Relaxed structures from a DFT study of these cases:
- tetrakis(dimethylamido)hafnium adsorbed on a full inhibitor layer of ethanol (bound by EtOH → C2H5O* + ½ H2; 5.7 per nm²) on bare Ru(0001)
- the reaction Hf(NMe2)4 → C8H23HfN4* + H* (by C-H scission; Hf(NMe2)4 = tetrakis(dimethylamido)hafnium) at a full inhibitor layer of ethanol (bound by EtOH → C2H5O* + ½ H2; 5.7 per nm²) on bare Ru(0001)
- the reaction [C2H5O]* + Hf(NMe2)4 → NMe2* + [C2H5O]Hf(NMe2)3 (Hf(NMe2)4 = tetrakis(dimethylamido)hafnium) at a full inhibitor layer of ethanol (bound by EtOH → C2H5O* + ½ H2; 5.7 per nm²) on bare Ru(0001)
- the reaction Hf(NMe2)4 → Hf(NMe2)3* + NMe2* (Hf(NMe2)4 = tetrakis(dimethylamido)hafnium) at a full inhibitor layer of ethanol (bound by EtOH → C2H5O* + ½ H2; 5.7 per nm²) on bare Ru(0001)
- tetrakis(dimethylamido)hafnium adsorbed on a full inhibitor layer of ethanol (bound by EtOH → C2H5O* + ½ H2; 5.7 per nm²), less one molecule per cell, on bare Ru(0001)
- the reaction Hf(NMe2)4 → C8H23HfN4* + H* (by C-H scission; Hf(NMe2)4 = tetrakis(dimethylamido)hafnium) at a full inhibitor layer of ethanol (bound by EtOH → C2H5O* + ½ H2; 5.7 per nm²), less one molecule per cell, on bare Ru(0001)
- the reaction Hf(NMe2)4 → Hf(NMe2)3* + NMe2* (Hf(NMe2)4 = tetrakis(dimethylamido)hafnium) at a full inhibitor layer of ethanol (bound by EtOH → C2H5O* + ½ H2; 5.7 per nm²), less one molecule per cell, on bare Ru(0001)
- the reaction [C2H5O]* + Hf(NMe2)4 → NMe2* + [C2H5O]Hf(NMe2)3 (Hf(NMe2)4 = tetrakis(dimethylamido)hafnium) at a full inhibitor layer of ethanol (bound by EtOH → C2H5O* + ½ H2; 5.7 per nm²), less one molecule per cell, on bare Ru(0001)

They can include metastable forms and reference structures, such as a clean host or a free molecule. Learned potentials proposed many of the starting structures, and made any amorphous part.

A slab (C24H64HfN4O8Ru100), relaxed in r2SCAN+rVV10 with the first 50 atoms held:
201
Lattice="13.485 0 0 -6.7425 11.6784 0 0 0 30" pbc="T T F"
Ru 0 1.557 6
Ru 2.697 1.557 6
Ru 5.394 1.557 6
Ru 8.091 1.557 6
Ru 10.788 1.557 6
Ru -1.349 3.893 6
Ru 1.348 3.893 6
Ru 4.045 3.893 6
Ru 6.742 3.893 6
Ru 9.439 3.893 6
Ru -2.697 6.229 6
Ru 0 6.229 6
Ru 2.697 6.229 6
Ru 5.394 6.229 6
Ru 8.091 6.229 6
Ru -4.046 8.564 6
Ru -1.349 8.564 6
Ru 1.348 8.564 6
Ru 4.045 8.564 6
Ru 6.742 8.564 6
Ru -5.394 10.9 6
Ru -2.697 10.9 6
Ru 0 10.9 6
Ru 2.697 10.9 6
Ru 5.394 10.9 6
Ru 1.348 0.779 8.126
Ru 4.045 0.779 8.126
Ru 6.742 0.779 8.126
Ru 9.439 0.779 8.126
Ru 12.136 0.779 8.126
Ru 0 3.114 8.126
Ru 2.697 3.114 8.126
Ru 5.394 3.114 8.126
Ru 8.091 3.114 8.126
Ru 10.788 3.114 8.126
Ru -1.349 5.45 8.126
Ru 1.348 5.45 8.126
Ru 4.045 5.45 8.126
Ru 6.742 5.45 8.126
Ru 9.439 5.45 8.126
Ru -2.697 7.786 8.126
Ru 0 7.786 8.126
Ru 2.697 7.786 8.126
Ru 5.394 7.786 8.126
Ru 8.091 7.786 8.126
Ru -4.046 10.121 8.126
Ru -1.349 10.121 8.126
Ru 1.348 10.121 8.126
Ru 4.045 10.121 8.126
Ru 6.742 10.121 8.126
Ru 0.017 1.546 10.245
Ru 2.683 1.556 10.24
Ru 5.401 1.558 10.246
Ru 8.09 1.564 10.247
Ru -1.358 3.911 10.249
Ru 9.441 3.882 10.248
Ru 0.005 6.227 10.225
Ru 8.088 6.24 10.246
Ru -4.051 8.562 10.216
Ru 4.047 8.569 10.236
Ru -0.013 10.905 10.241
Ru 2.72 10.9 10.244
Ru 10.784 1.558 10.251
Ru 1.356 3.903 10.286
Ru 4.049 3.903 10.253
Ru 6.735 3.884 10.253
Ru -2.689 6.217 10.276
Ru 2.691 6.217 10.272
Ru 5.388 6.227 10.269
Ru -1.334 8.566 10.259
Ru 1.343 8.557 10.275
Ru 6.741 8.554 10.274
Ru -5.387 10.917 10.26
Ru -2.703 10.903 10.254
Ru 5.383 10.905 10.277
Ru 4.063 0.805 12.291
Ru 6.784 0.758 12.312
Ru 9.397 0.76 12.31
Ru 12.108 0.798 12.303
Ru -0.039 3.086 12.284
Ru 2.729 3.113 12.313
Ru 5.345 3.091 12.319
Ru 10.84 3.1 12.32
Ru 8.087 3.159 12.312
Ru 4.043 5.447 12.307
Ru 6.76 5.43 12.311
Ru 9.427 5.403 12.302
Ru -1.332 5.478 12.322
Ru 1.353 5.468 12.344
Ru -2.73 7.812 12.288
Ru -0.009 7.782 12.328
Ru 2.75 7.817 12.319
Ru 5.395 7.771 12.294
Ru 8.118 7.807 12.308
Ru -4.037 10.086 12.283
Ru -1.336 10.125 12.288
Ru 1.311 10.143 12.283
Ru 4.045 10.072 12.344
Ru 6.737 10.116 12.287
Ru 1.339 0.743 12.369
O 8.098 0.091 13.88
O 4.059 2.285 13.863
O -1.317 2.414 13.874
O 8.099 4.622 13.872
O -0.061 6.311 13.857
O -3.952 8.613 13.864
O 3.657 8.741 13.996
O 1.355 0.607 14.363
H 7.281 10.381 14.525
H 12.909 0.042 14.834
H 7.169 6.928 14.905
H -1.705 9.604 14.891
H 5.836 8.076 14.954
H 2.072 9.593 14.997
C -6.269 11.412 14.984
H -2.991 10.817 15.061
H 5.291 5.089 15.168
C -3.651 8.787 15.245
C 2.979 9.017 15.216
C 8.09 0.437 15.259
H 8.041 1.528 15.327
C 4.05 2.254 15.292
C -1.211 2.716 15.258
C 8.165 4.418 15.285
H 10.264 4.852 15.333
H 4.123 6.398 15.268
C -0.219 6.585 15.256
H -1.224 3.807 15.359
H 2.88 4.041 15.382
H -0.08 7.663 15.406
C -2.619 9.862 15.442
H 5.988 0.128 15.484
H 1.955 2.536 15.496
H 8.227 3.343 15.47
H -1.252 6.337 15.528
H 3.984 1.21 15.61
H -0.237 2.351 15.603
H 10.186 2.41 15.616
H 5.005 2.665 15.642
C 6.524 7.5 15.593
H -3.287 7.834 15.639
H 9.039 0.116 15.697
H 7.24 4.784 15.737
H 2.661 8.062 15.653
H 4.317 10.626 15.658
C 2.871 3.038 15.808
H 1.794 6.068 15.788
H 9.221 6.207 15.778
H -4.578 9.044 15.762
H 0.656 4.727 15.9
C 9.355 5.131 15.873
C 4.836 5.81 15.87
H 0.226 10.408 15.944
H 11.193 1.008 15.995
C 11.142 2.096 16.038
C 0.172 11.498 15.97
C 0.774 5.797 16.069
H 7.148 8.217 16.131
C 3.885 9.764 16.172
N 5.811 6.657 16.523
H 4.697 9.128 16.526
H -2.364 9.969 16.501
C -5.979 11.312 16.475
H 4.263 5.243 16.612
H -4.93 11.061 16.645
H 2.895 3.111 16.901
H 9.466 4.877 16.932
H 6.876 10.551 16.943
H 6.891 0.143 17.015
H 0.566 0.592 16.962
H 3.321 10.117 17.041
H 11.184 2.407 17.086
H 0.638 6.003 17.134
H 5.947 3.574 17.641
H 7.612 2.987 17.761
H 8.793 7.226 17.967
H 3.393 7.507 17.998
H -4.674 8.988 18.127
C 6.785 3.441 18.334
Hf 6.174 6.441 18.516
C 8.617 8.051 18.671
H 2.386 6.263 18.758
N 7.17 4.699 18.934
C 3.182 7 18.943
H 6.474 2.704 19.091
N 7.27 8.001 19.202
H 9.181 4.136 19.297
N 4.376 6.366 19.464
H -4.109 7.965 19.464
H 2.776 7.748 19.642
H 7.129 10.06 19.65
C 8.298 4.537 19.823
C 7.006 9.077 20.128
H 8.581 5.494 20.269
H 3.335 4.842 20.503
H 5.984 9.009 20.505
H 8.075 3.838 20.644
C 4.099 5.618 20.672
H 5.002 5.122 21.034
H 7.689 9.049 20.99
H 3.724 6.269 21.476

A slab (C16H40O8Ru100), relaxed in r2SCAN+rVV10 with the first 50 atoms held:
164
Lattice="13.485 0 0 -6.7425 11.6784 0 0 0 25" pbc="T T F"
Ru 0 1.557 6
Ru 2.697 1.557 6
Ru 5.394 1.557 6
Ru 8.091 1.557 6
Ru 10.788 1.557 6
Ru -1.349 3.893 6
Ru 1.348 3.893 6
Ru 4.045 3.893 6
Ru 6.742 3.893 6
Ru 9.439 3.893 6
Ru -2.697 6.229 6
Ru 0 6.229 6
Ru 2.697 6.229 6
Ru 5.394 6.229 6
Ru 8.091 6.229 6
Ru -4.046 8.564 6
Ru -1.349 8.564 6
Ru 1.348 8.564 6
Ru 4.045 8.564 6
Ru 6.742 8.564 6
Ru -5.394 10.9 6
Ru -2.697 10.9 6
Ru 0 10.9 6
Ru 2.697 10.9 6
Ru 5.394 10.9 6
Ru 1.348 0.779 8.126
Ru 4.045 0.779 8.126
Ru 6.742 0.779 8.126
Ru 9.439 0.779 8.126
Ru 12.136 0.779 8.126
Ru 0 3.114 8.126
Ru 2.697 3.114 8.126
Ru 5.394 3.114 8.126
Ru 8.091 3.114 8.126
Ru 10.788 3.114 8.126
Ru -1.349 5.45 8.126
Ru 1.348 5.45 8.126
Ru 4.045 5.45 8.126
Ru 6.742 5.45 8.126
Ru 9.439 5.45 8.126
Ru -2.697 7.786 8.126
Ru 0 7.786 8.126
Ru 2.697 7.786 8.126
Ru 5.394 7.786 8.126
Ru 8.091 7.786 8.126
Ru -4.046 10.121 8.126
Ru -1.349 10.121 8.126
Ru 1.348 10.121 8.126
Ru 4.045 10.121 8.126
Ru 6.742 10.121 8.126
Ru 0.017 1.546 10.246
Ru 2.686 1.555 10.239
Ru 9.441 3.883 10.248
Ru 0.003 6.225 10.223
Ru 8.085 6.239 10.246
Ru -4.054 8.561 10.22
Ru 4.051 8.567 10.222
Ru -0.009 10.901 10.241
Ru 2.717 10.897 10.247
Ru 5.404 1.554 10.25
Ru 8.09 1.566 10.251
Ru 10.786 1.56 10.251
Ru -1.358 3.912 10.251
Ru 1.359 3.9 10.288
Ru 4.049 3.9 10.251
Ru 6.736 3.886 10.252
Ru -2.691 6.218 10.281
Ru 2.693 6.221 10.266
Ru 5.393 6.232 10.27
Ru 6.74 8.546 10.276
Ru -1.336 8.565 10.262
Ru 1.338 8.557 10.274
Ru -5.383 10.916 10.263
Ru -2.7 10.898 10.257
Ru 5.384 10.906 10.278
Ru 4.068 0.802 12.29
Ru 6.782 0.753 12.316
Ru 9.41 0.753 12.304
Ru 12.117 0.801 12.305
Ru -0.035 3.091 12.282
Ru 2.728 3.121 12.314
Ru 5.351 3.086 12.315
Ru 10.838 3.103 12.315
Ru 8.084 3.159 12.314
Ru 4.037 5.435 12.3
Ru 6.763 5.431 12.313
Ru 9.431 5.407 12.303
Ru -1.334 5.477 12.323
Ru 1.361 5.465 12.337
Ru -2.736 7.812 12.294
Ru -0.005 7.787 12.329
Ru 2.741 7.802 12.299
Ru 5.38 7.78 12.328
Ru 8.104 7.801 12.314
Ru -4.033 10.088 12.294
Ru -1.333 10.12 12.291
Ru 4.062 10.091 12.327
Ru 6.747 10.133 12.283
Ru 1.322 10.151 12.295
Ru 1.347 0.756 12.366
O -0.022 6.274 13.837
O 8.122 0.004 13.863
O 4.085 2.265 13.853
O -1.331 2.416 13.866
O 8.054 4.634 13.874
O -4.047 8.54 13.853
O 4.006 8.514 13.856
O 1.417 0.727 14.352
H 7.396 10.496 14.616
H 13.02 0.137 14.963
C -6.146 11.528 15.052
H -1.818 9.003 15.206
C 4.206 2.094 15.262
C -1.35 2.677 15.262
C 7.844 4.549 15.28
H 6.158 5.876 15.282
C -0.038 6.407 15.263
C 3.899 8.344 15.266
C -3.895 8.506 15.268
H -2.894 10.4 15.343
C 1.437 11.644 15.281
H 10.029 2.336 15.421
H -1.406 3.765 15.397
H 0.431 9.762 15.427
H 5.19 1.648 15.456
H 7.256 3.644 15.481
H 2.005 5.828 15.499
H 3.946 7.267 15.474
H 0.141 7.46 15.506
H -0.638 11.163 15.522
H 3.423 1.393 15.567
H 4.792 4.135 15.585
H 0.864 4.485 15.586
H -1.043 6.142 15.611
H 7.701 6.676 15.566
H -3.732 7.461 15.562
H 2.909 8.709 15.573
H 5.977 8.718 15.636
H 2.423 11.256 15.565
H 8.098 0.994 15.654
H -0.401 2.325 15.68
H -4.832 8.853 15.72
C -2.732 9.371 15.679
H 4.947 10.153 15.745
H 11.018 0.915 15.774
H 3.061 3.826 15.776
H 8.824 4.434 15.761
C 7.124 5.778 15.787
C 0.335 10.774 15.828
C 10.95 1.997 15.902
C 1.024 5.527 15.871
C 4.055 3.422 15.963
C 5.005 9.086 15.973
C -5.746 11.482 16.519
H -4.71 11.158 16.627
H -2.599 9.366 16.764
H 6.962 5.713 16.867
H 0.374 10.733 16.92
H 0.907 0.8 16.96
H 10.9 2.223 16.97
H 4.195 3.306 17.041
H 1.017 5.603 16.962
H 4.929 8.951 17.055
H 7.096 10.798 17.079

A slab (C16H40O8Ru100), relaxed in r2SCAN+rVV10 with the first 50 atoms held:
164
Lattice="13.485 0 0 -6.7425 11.6784 0 0 0 25" pbc="T T F"
Ru 0 1.557 6
Ru 2.697 1.557 6
Ru 5.394 1.557 6
Ru 8.091 1.557 6
Ru 10.788 1.557 6
Ru -1.349 3.893 6
Ru 1.348 3.893 6
Ru 4.045 3.893 6
Ru 6.742 3.893 6
Ru 9.439 3.893 6
Ru -2.697 6.229 6
Ru 0 6.229 6
Ru 2.697 6.229 6
Ru 5.394 6.229 6
Ru 8.091 6.229 6
Ru -4.046 8.564 6
Ru -1.349 8.564 6
Ru 1.348 8.564 6
Ru 4.045 8.564 6
Ru 6.742 8.564 6
Ru -5.394 10.9 6
Ru -2.697 10.9 6
Ru 0 10.9 6
Ru 2.697 10.9 6
Ru 5.394 10.9 6
Ru 1.348 0.779 8.126
Ru 4.045 0.779 8.126
Ru 6.742 0.779 8.126
Ru 9.439 0.779 8.126
Ru 12.136 0.779 8.126
Ru 0 3.114 8.126
Ru 2.697 3.114 8.126
Ru 5.394 3.114 8.126
Ru 8.091 3.114 8.126
Ru 10.788 3.114 8.126
Ru -1.349 5.45 8.126
Ru 1.348 5.45 8.126
Ru 4.045 5.45 8.126
Ru 6.742 5.45 8.126
Ru 9.439 5.45 8.126
Ru -2.697 7.786 8.126
Ru 0 7.786 8.126
Ru 2.697 7.786 8.126
Ru 5.394 7.786 8.126
Ru 8.091 7.786 8.126
Ru -4.046 10.121 8.126
Ru -1.349 10.121 8.126
Ru 1.348 10.121 8.126
Ru 4.045 10.121 8.126
Ru 6.742 10.121 8.126
Ru 0.014 1.561 10.25
Ru 8.087 1.562 10.249
Ru 4.045 3.9 10.247
Ru 6.74 3.888 10.246
Ru 9.441 3.88 10.241
Ru 0.005 6.226 10.224
Ru 2.694 6.213 10.249
Ru 8.088 6.24 10.246
Ru -4.053 8.565 10.22
Ru 4.051 8.564 10.216
Ru -5.376 10.909 10.248
Ru -0.011 10.903 10.245
Ru 2.713 10.899 10.246
Ru 5.38 10.893 10.247
Ru 2.691 1.557 10.257
Ru 5.401 1.554 10.251
Ru 10.783 1.568 10.28
Ru -1.358 3.901 10.253
Ru 1.352 3.885 10.295
Ru -2.692 6.222 10.273
Ru 5.395 6.228 10.269
Ru 6.739 8.544 10.281
Ru -1.334 8.564 10.267
Ru 1.333 8.558 10.279
Ru -2.699 10.909 10.278
Ru 1.307 0.734 12.329
Ru 12.122 0.742 12.267
Ru 4.056 0.791 12.321
Ru 6.779 0.758 12.321
Ru 9.406 0.758 12.302
Ru -0.056 3.1 12.33
Ru 2.729 3.111 12.33
Ru 5.346 3.093 12.3
Ru 10.845 3.13 12.334
Ru 8.087 3.158 12.308
Ru 4.029 5.436 12.294
Ru 6.764 5.431 12.312
Ru 9.418 5.419 12.294
Ru -1.319 5.477 12.3
Ru 1.377 5.46 12.321
Ru -2.735 7.812 12.292
Ru 0.003 7.783 12.345
Ru 2.74 7.794 12.285
Ru 5.374 7.775 12.323
Ru 8.115 7.802 12.321
Ru -4.024 10.092 12.309
Ru -1.33 10.116 12.298
Ru 4.047 10.077 12.313
Ru 1.328 10.157 12.3
Ru 6.756 10.182 12.282
O 0.096 6.169 13.829
O 8.131 0.041 13.871
O 4.12 2.406 13.879
O 8.087 4.633 13.866
O 3.959 8.527 13.851
O -4.003 8.555 13.875
O -6.524 11.511 13.966
O -1.492 3.227 14.061
H 12.091 1.373 14.988
H -1.734 9.233 15.018
H -4.848 10.997 15.028
H 10.552 2.225 15.133
C 11.641 2.361 15.14
C 0.34 5.927 15.216
C 3.669 8.405 15.241
H 7.252 9.924 15.228
C -5.935 10.973 15.152
C 8.236 0.162 15.281
C 4.266 2.699 15.261
C 7.965 4.56 15.282
H 0.446 4.845 15.334
C -3.726 8.491 15.272
H 4.392 3.785 15.363
H 6.202 5.779 15.391
H 2.669 8.827 15.408
H -2.906 10.481 15.43
H 8.221 1.231 15.53
H 7.434 3.632 15.529
H 1.295 6.402 15.471
H 7.711 6.683 15.51
H 3.635 7.334 15.48
H -3.449 7.458 15.508
H 5.184 2.212 15.616
H 2.157 2.681 15.603
C -2.615 9.448 15.632
H 2.47 11.435 15.582
H -0.597 11.502 15.611
H 8.977 4.499 15.704
H -1.734 6.04 15.701
H 0.397 10.043 15.7
H 4.801 10.153 15.7
C 7.212 5.76 15.811
H -4.643 8.728 15.822
H 2.957 1.134 15.918
H 5.684 8.635 15.941
C 3.056 2.216 16.018
H -0.842 7.549 15.973
C 0.361 11.105 15.955
C -0.791 6.464 16.052
C 4.714 9.123 16.054
H 0.637 1.104 16.309
C 0.405 0.045 16.4
C -1.413 2.955 16.463
H -0.334 3.12 16.489
H -1.91 3.911 16.634
H 6.082 11.62 16.608
H -2.343 9.354 16.686
H 7.149 5.726 16.902
H 0.421 11.212 17.041
H 3.13 2.465 17.08
H -0.651 6.193 17.101
H 4.446 9.132 17.113
H 11.813 2.279 17.283
H -5.784 11.324 17.255

A slab (C24H64HfN4O8Ru100), relaxed in r2SCAN+rVV10 with the first 50 atoms held:
201
Lattice="13.485 0 0 -6.7425 11.6784 0 0 0 30" pbc="T T F"
Ru 0 1.557 6
Ru 2.697 1.557 6
Ru 5.394 1.557 6
Ru 8.091 1.557 6
Ru 10.788 1.557 6
Ru -1.349 3.893 6
Ru 1.348 3.893 6
Ru 4.045 3.893 6
Ru 6.742 3.893 6
Ru 9.439 3.893 6
Ru -2.697 6.229 6
Ru 0 6.229 6
Ru 2.697 6.229 6
Ru 5.394 6.229 6
Ru 8.091 6.229 6
Ru -4.046 8.564 6
Ru -1.349 8.564 6
Ru 1.348 8.564 6
Ru 4.045 8.564 6
Ru 6.742 8.564 6
Ru -5.394 10.9 6
Ru -2.697 10.9 6
Ru 0 10.9 6
Ru 2.697 10.9 6
Ru 5.394 10.9 6
Ru 1.348 0.779 8.126
Ru 4.045 0.779 8.126
Ru 6.742 0.779 8.126
Ru 9.439 0.779 8.126
Ru 12.136 0.779 8.126
Ru 0 3.114 8.126
Ru 2.697 3.114 8.126
Ru 5.394 3.114 8.126
Ru 8.091 3.114 8.126
Ru 10.788 3.114 8.126
Ru -1.349 5.45 8.126
Ru 1.348 5.45 8.126
Ru 4.045 5.45 8.126
Ru 6.742 5.45 8.126
Ru 9.439 5.45 8.126
Ru -2.697 7.786 8.126
Ru 0 7.786 8.126
Ru 2.697 7.786 8.126
Ru 5.394 7.786 8.126
Ru 8.091 7.786 8.126
Ru -4.046 10.121 8.126
Ru -1.349 10.121 8.126
Ru 1.348 10.121 8.126
Ru 4.045 10.121 8.126
Ru 6.742 10.121 8.126
Ru 0.019 1.55 10.242
Ru 2.686 1.555 10.241
Ru 5.396 1.556 10.235
Ru 8.087 1.566 10.248
Ru 10.779 1.558 10.247
Ru -1.357 3.902 10.24
Ru 4.054 3.895 10.231
Ru 9.445 3.891 10.249
Ru -0.001 6.23 10.224
Ru 8.089 6.231 10.221
Ru -4.044 8.566 10.211
Ru -0.006 10.896 10.244
Ru 1.364 3.894 10.274
Ru 6.733 3.896 10.259
Ru -2.686 6.213 10.268
Ru 2.708 6.21 10.265
Ru 5.383 6.213 10.285
Ru -1.331 8.567 10.256
Ru 1.353 8.57 10.3
Ru 4.051 8.578 10.278
Ru 6.739 8.558 10.259
Ru -5.382 10.917 10.261
Ru -2.697 10.905 10.265
Ru 2.716 10.889 10.255
Ru 5.376 10.895 10.271
Ru 4.069 0.801 12.296
Ru 6.776 0.752 12.291
Ru 9.38 0.783 12.299
Ru 12.111 0.829 12.268
Ru -0.028 3.087 12.285
Ru 2.72 3.097 12.315
Ru 5.357 3.066 12.328
Ru 8.104 3.095 12.278
Ru 10.816 3.111 12.311
Ru 1.307 5.44 12.292
Ru 9.397 5.43 12.303
Ru -1.325 5.477 12.312
Ru 6.835 5.452 12.349
Ru 2.712 7.741 12.324
Ru -2.722 7.811 12.282
Ru -0.021 7.775 12.33
Ru 5.42 7.788 12.313
Ru 8.127 7.806 12.256
Ru -4.027 10.087 12.288
Ru -1.332 10.114 12.292
Ru 1.312 10.138 12.308
Ru 6.742 10.129 12.285
Ru 1.34 0.744 12.354
Ru 4.007 5.483 12.409
Ru 4.028 10.123 12.402
H 5.431 4.685 13.301
O -1.305 2.384 13.839
O -4.057 8.52 13.822
O 8.017 0.205 13.903
O 4.079 2.323 13.87
O -0.153 6.301 13.892
O 8.158 5.564 14.049
H 6.051 7.056 14.123
H 2.782 7.259 14.151
O 1.224 0.501 14.34
C 3.451 6.293 14.323
H 7.251 10.211 14.274
O 4.027 10.291 14.394
H 8.146 3.525 14.491
H 6.027 11.477 14.598
H 2.691 5.594 14.711
H 5.096 8.495 14.744
C -6.407 11.226 14.795
C 8.172 4.525 14.999
C 5.445 7.482 14.988
H 2.068 10.057 15.012
H -1.019 11.672 15.145
C 7.77 0.61 15.246
H 10.3 4.511 15.187
C -0.621 6.519 15.222
H -1.616 6.972 15.153
C -4 8.454 15.242
H 3.073 8.645 15.205
H 7.59 1.693 15.25
C -1.185 2.452 15.253
C 4.307 2.58 15.254
N 4.396 6.573 15.341
H -1.975 9.159 15.345
C 3.083 9.738 15.276
H 4.066 3.64 15.423
H 0.497 8.333 15.433
H -3.201 10.426 15.406
H -0.204 2.043 15.512
H 5.378 2.453 15.456
H -1.207 3.51 15.543
H -3.778 7.419 15.515
H 11.225 0.631 15.588
H 10.219 2.073 15.551
H 7.255 4.582 15.604
H -4.995 8.699 15.631
H -0.732 5.543 15.705
C -2.957 9.418 15.749
H 8.671 0.418 15.831
H 2.433 1.68 15.76
H 1.381 4.283 15.835
C 9.426 4.609 15.839
H 6.198 7.572 15.78
C -0.161 11.552 15.813
C 11.178 1.677 15.889
H 0.048 10.485 15.907
C 0.323 7.411 15.994
H 3.822 0.653 16.067
C 3.462 1.679 16.116
H 1.29 6.926 16.156
H 9.48 5.575 16.345
C -6.239 10.972 16.288
H -5.196 10.772 16.536
H 9.452 3.823 16.596
H 6.627 10.13 16.606
C 3.404 10.082 16.718
H 0.184 0.179 16.845
H 6.319 0.266 16.8
H -2.905 9.412 16.842
C 1.334 4.094 16.912
H 3.337 11.149 16.927
H 11.225 1.743 16.981
H 1.2 3.014 17.048
H -0.103 7.664 16.969
H 4.415 9.753 16.96
H 3.492 2.011 17.155
H 0.432 4.585 17.309
Hf 4.074 5.806 17.258
H 2.714 9.551 17.377
N 2.52 4.558 17.588
H 6.977 6.674 17.656
H 6.766 3.061 17.835
H 7.89 5.182 17.829
N 5.799 4.936 17.903
H 5.041 3 18.215
C 6.994 5.71 18.174
C 5.954 3.576 18.373
N 3.74 7.311 18.602
H 5.679 8.138 18.61
H 1.705 6.843 18.852
C 2.53 4.141 18.982
H 2.572 3.046 19.076
H 7.123 5.909 19.249
C 4.746 8.177 19.178
H 2.125 8.518 19.24
H 4.417 9.226 19.188
C 2.477 7.476 19.294
H 6.199 3.536 19.446
H 1.634 4.489 19.516
H 3.4 4.551 19.512
H 4.978 7.898 20.218
H 2.558 7.223 20.363
